Relaxed surfaces of ZnBi2 (P41212)

Miller indices refer to the conventional cell with roughly a = 6.2 Å, c = 22.2 Å. A slab's termination, or an adsorbate's site, needn't be the most stable one. Unless it was free, the lattice is the bulk crystal's, which may come from another functional.

A (001) slab (16 Bi and 8 Zn atoms), relaxed in r2SCAN:
24
Lattice="6.1988 0 0 0 6.1988 0 0 0 34.4024" pbc="T T F"
Bi 1.158 4.307 7.048
Zn 5.689 2.408 7.916
Bi 3.205 3.164 8.887
Bi 6.032 6.177 9.038
Zn 3.889 5.188 10.545
Bi 2.062 1.016 10.717
Bi 5.117 4.059 12.708
Zn 0.878 2.163 12.891
Bi 6.047 0.118 14.43
Bi 2.951 2.908 14.486
Zn 3.979 0.865 16.031
Bi 2.016 5.167 16.202
Bi 5.167 2.016 18.2
Zn 0.865 3.979 18.371
Bi 2.908 2.951 19.916
Bi 0.118 6.047 19.973
Zn 2.163 0.878 21.512
Bi 4.059 5.117 21.694
Bi 1.016 2.062 23.686
Zn 5.188 3.889 23.857
Bi 6.177 6.032 25.364
Bi 3.164 3.205 25.516
Zn 2.408 5.689 26.486
Bi 4.307 1.158 27.354

A (103) slab (48 Bi and 24 Zn atoms), relaxed in r2SCAN with the first 28 atoms held:
72
Lattice="6.1988 0 0 0 28.7581 0 0 0 28.4174" pbc="T T F"
Zn 2.198 12.85 11.53
Bi 0.152 14.69 11.731
Bi 3.251 0.213 11.958
Zn 5.297 2.053 12.159
Zn 5.281 9.068 12.365
Zn 4.001 26.412 12.494
Bi 4.152 4.48 12.651
Bi 0.118 6.576 12.934
Bi 2.981 20.899 12.887
Zn 0.918 22.609 13.354
Bi 2.047 18.132 13.509
Bi 0.988 0.913 13.776
Bi 2.112 25.004 13.883
Bi 2.948 12.741 14.142
Bi 6.047 26.912 14.275
Bi 5.211 14.649 14.534
Bi 4.087 9.982 14.642
Bi 5.146 21.521 14.908
Zn 4.017 17.044 15.064
Bi 3.218 4.319 15.483
Bi 6.08 18.754 15.53
Bi 1.052 6.415 15.766
Zn 0.902 13.241 15.924
Zn 2.182 1.827 16.052
Zn 2.198 8.842 16.258
Bi 0.152 10.682 16.459
Bi 3.251 24.963 16.687
Zn 5.297 26.803 16.888
Bi 2.918 4.463 6.831
Bi 4.106 8.698 7.868
Bi 3.184 24.898 7.912
Zn 4.774 6.058 8.007
Bi 0.449 10.361 8.067
Zn 3.73 2.334 8.179
Bi 1.894 22.275 8.529
Zn 5.27 12.515 8.707
Bi 0.952 5.017 9.03
Bi 2.107 0.309 9.139
Zn 1.293 26.402 9.084
Bi 2.86 17.169 9.266
Bi 6.077 2.236 9.579
Bi 3.887 14.357 10.048
Zn 3.892 21.455 10.102
Bi 5.127 25.556 10.169
Bi 4.82 18.915 10.573
Bi 3.283 8.325 10.708
Bi 6.138 22.827 10.778
Bi 1.075 10.412 11.009
Zn 0.811 17.284 11.172
Zn 2.184 5.846 11.305
Zn 5.283 5.049 17.113
Zn 3.91 22.369 17.245
Bi 4.174 0.483 17.408
Bi 3.039 16.827 17.639
Bi 0.184 2.57 17.709
Bi 1.721 20.738 17.845
Bi 2.027 14.097 18.248
Zn 0.792 18.198 18.315
Bi 0.788 25.297 18.369
Bi 2.977 8.659 18.838
Bi 5.96 22.484 19.151
Bi 5.206 10.586 19.278
Zn 4.392 13.251 19.334
Bi 4.052 5.878 19.388
Zn 2.171 27.138 19.711
Bi 4.993 17.378 19.888
Zn 0.631 8.561 20.239
Bi 3.548 0.534 20.35
Zn 1.675 4.837 20.41
Bi 1.007 2.197 20.549
Bi 0.085 14.755 20.505
Bi 6.017 6.432 21.587

A (104) slab (48 Bi and 24 Zn atoms), relaxed in r2SCAN with the first 24 atoms held:
72
Lattice="6.1988 0 0 0 33.106 0 0 0 24.9842" pbc="T T F"
Bi 2.981 28.049 11.337
Bi 2.948 19.795 11.414
Bi 3.218 11.268 11.539
Bi 4.087 16.993 11.515
Bi 3.251 3.065 11.571
Bi 2.047 25.221 11.558
Zn 4.001 0.455 11.735
Zn 2.182 8.72 11.746
Zn 5.297 4.857 12.033
Zn 0.918 29.674 12.043
Bi 1.052 13.302 12.118
Bi 5.211 21.627 12.075
Bi 4.152 7.189 12.866
Zn 4.017 23.922 12.941
Bi 2.112 31.969 12.909
Zn 2.198 15.634 12.952
Zn 5.281 11.77 13.238
Zn 0.902 20.035 13.249
Bi 0.118 9.222 13.446
Bi 0.152 17.426 13.413
Bi 5.146 28.376 13.427
Bi 0.988 3.497 13.47
Bi 6.047 0.695 13.57
Bi 6.08 25.548 13.647
Bi 2.851 7.932 7.01
Bi 3.192 32.722 6.991
Bi 3.416 16.356 7.247
Bi 1.883 30.045 7.212
Bi 4 21.936 7.306
Bi 2.769 24.728 7.347
Zn 3.733 5.659 8.088
Zn 2.604 14 8.236
Zn 1.281 0.9 8.359
Zn 4.82 9.1 8.405
Bi 1.355 18.028 8.523
Bi 4.73 26.414 8.698
Zn 3.86 28.991 8.659
Bi 2.121 3.526 8.779
Bi 4.194 11.818 8.751
Zn 2.237 20.572 8.79
Zn 5.388 16.509 9.163
Zn 0.675 24.776 9.207
Bi 0.018 22.146 9.285
Bi 5.132 33.023 9.324
Bi 0.995 8.153 9.368
Bi 0.111 13.895 9.364
Bi 6.073 5.35 9.49
Bi 6.124 30.23 9.517
Bi 2.974 15.141 15.495
Bi 3.024 23.366 15.467
Bi 3.21 6.595 15.621
Bi 4.095 12.338 15.616
Bi 2.033 20.574 15.66
Bi 3.118 31.45 15.699
Zn 2.289 3.981 15.822
Zn 3.774 28.82 15.777
Bi 1.094 8.672 16.233
Bi 5.22 16.964 16.205
Zn 5.336 33.024 16.194
Zn 0.761 24.605 16.326
Bi 1.63 27.182 16.286
Bi 4.454 2.462 16.462
Zn 1.721 11.391 16.579
Zn 4.381 19.59 16.626
Zn 5.703 6.491 16.748
Zn 0.633 14.832 16.896
Bi 5.869 28.868 17.637
Bi 0.317 4.134 17.737
Bi 0.901 31.661 17.678
Bi 4.982 23.552 17.773
Bi 5.95 12.558 17.975
Bi 0.092 20.874 17.994
